Relaxed structures from a DFT study of a free-standing (001) film of 6 cation layers cut from tetragonal (P42/nmc) HfO2; indexed on a 3.6 × 3.6 × 5.2 Å cell, with 1 H2O taken up on each face per 25 Å² cell

They can include metastable forms, forms that only their symmetry keeps from distorting, and reference structures, such as a clean host or a free molecule. Many lattices were held, and may come from another functional. Learned potentials proposed many of the starting structures, and made any amorphous part.

A film (4 H, 12 Hf and 26 O atoms), relaxed in r2SCAN+rVV10:
42
Lattice="5.0421 0 0 0 5.0421 0 0 0 30.7" pbc="T T F"
H 0.723 4.742 7.007
H 2.503 2.309 7.546
O 1.26 4.166 7.55
O 1.868 1.617 7.841
O 3.78 3.548 7.856
Hf 0.25 2.742 8.795
Hf 2.743 4.966 8.845
O 4.461 0.975 9.325
O 1.535 3.751 10.048
O 1.842 1.176 10.434
O 4.043 3.714 10.472
Hf 0.301 0.134 11.249
Hf 2.598 2.694 11.605
O 4.094 1.411 12.166
O 1.125 3.806 12.611
O 1.444 1.276 12.939
O 3.613 3.759 13.207
Hf 4.984 2.346 13.89
Hf 2.272 4.887 14.227
O 3.399 1.487 14.834
O 0.928 3.612 15.227
O 0.952 1.085 15.503
O 3.333 4.078 15.937
Hf 2.314 2.332 16.51
Hf 4.982 4.862 16.837
O 3.973 1.596 17.425
O 1.296 3.598 17.83
O 1.325 1.075 18.093
O 3.979 4.144 18.611
Hf 4.993 2.349 19.12
Hf 2.338 4.922 19.472
O 3.324 1.627 20.07
O 0.971 3.671 20.404
O 0.909 1.156 20.659
O 3.26 4.147 21.399
Hf 2.191 2.386 21.834
Hf 0.006 4.894 21.976
O 3.924 1.541 22.779
O 0.823 3.4 22.942
O 1.446 0.896 23.149
H 4.614 2.181 23.085
H 2.038 0.377 23.693

A film (4 H, 12 Hf and 26 O atoms), relaxed in r2SCAN+rVV10:
42
Lattice="5.0421 0 0 0 5.0421 0 0 0 30.6" pbc="T T F"
H 4.56 0.429 6.987
O 4.039 1.023 7.528
H 2.753 2.897 7.594
O 1.536 1.644 7.727
O 3.393 3.585 7.904
Hf 0.044 2.461 8.697
Hf 2.548 0.28 8.843
O 0.783 4.254 9.273
O 3.783 1.562 10.021
O 1.269 1.498 10.259
O 3.294 4.194 10.618
Hf 0.016 0.132 11.199
Hf 2.58 2.518 11.555
O 0.762 3.51 12.044
O 3.85 1.131 12.592
O 1.325 1.154 12.813
O 3.296 3.511 13.284
Hf 0.066 2.506 13.825
Hf 2.584 0.163 14.162
O 0.774 4.205 14.685
O 3.845 1.532 15.194
O 1.323 1.532 15.405
O 3.295 4.205 15.914
Hf 0.062 0.164 16.438
Hf 2.586 2.506 16.775
O 0.773 3.511 17.316
O 3.845 1.154 17.787
O 1.327 1.132 18.008
O 3.281 3.511 18.556
Hf 0.057 2.519 19.044
Hf 2.535 0.133 19.401
O 0.77 4.196 19.981
O 3.788 1.5 20.341
O 1.26 1.564 20.579
O 3.301 4.256 21.327
Hf 0.024 0.282 21.757
Hf 2.562 2.463 21.902
O 0.869 3.587 22.696
O 4.054 1.647 22.873
H 0.229 2.899 23.006
O 1.516 1.024 23.071
H 2.036 0.431 23.613

A film (4 H, 12 Hf and 26 O atoms), relaxed in r2SCAN+rVV10:
42
Lattice="5.0421 0 0 0 5.0421 0 0 0 30.6" pbc="T T F"
H 2.157 3.001 6.988
H 0.243 0.242 7.456
O 1.531 3.493 7.52
O 0.886 0.962 7.662
O 4.011 4.121 7.985
Hf 0.033 2.573 8.694
Hf 2.406 4.92 8.876
O 3.347 1.677 9.293
O 1.024 3.742 10.033
O 1.05 1.211 10.25
O 3.425 4.2 10.633
Hf 2.4 2.433 11.212
Hf 0.059 4.959 11.556
O 4.083 1.712 12.056
O 1.43 3.677 12.596
O 1.406 1.162 12.816
O 4.095 4.234 13.293
Hf 0.044 2.423 13.829
Hf 2.399 4.939 14.168
O 3.391 1.711 14.692
O 1.026 3.68 15.201
O 1.023 1.159 15.407
O 3.393 4.23 15.92
Hf 2.39 2.419 16.443
Hf 0.051 4.939 16.779
O 4.087 1.709 17.32
O 1.402 3.681 17.792
O 1.424 1.156 18.011
O 4.087 4.244 18.559
Hf 0.036 2.425 19.048
Hf 2.422 4.989 19.405
O 3.402 1.712 19.985
O 1.056 3.736 20.345
O 0.992 1.222 20.582
O 3.342 4.223 21.329
Hf 2.274 2.458 21.76
Hf 0.093 4.962 21.906
O 4.011 1.614 22.699
O 0.909 3.469 22.876
H 4.7 2.254 23.008
O 1.532 0.966 23.075
H 2.127 0.442 23.612
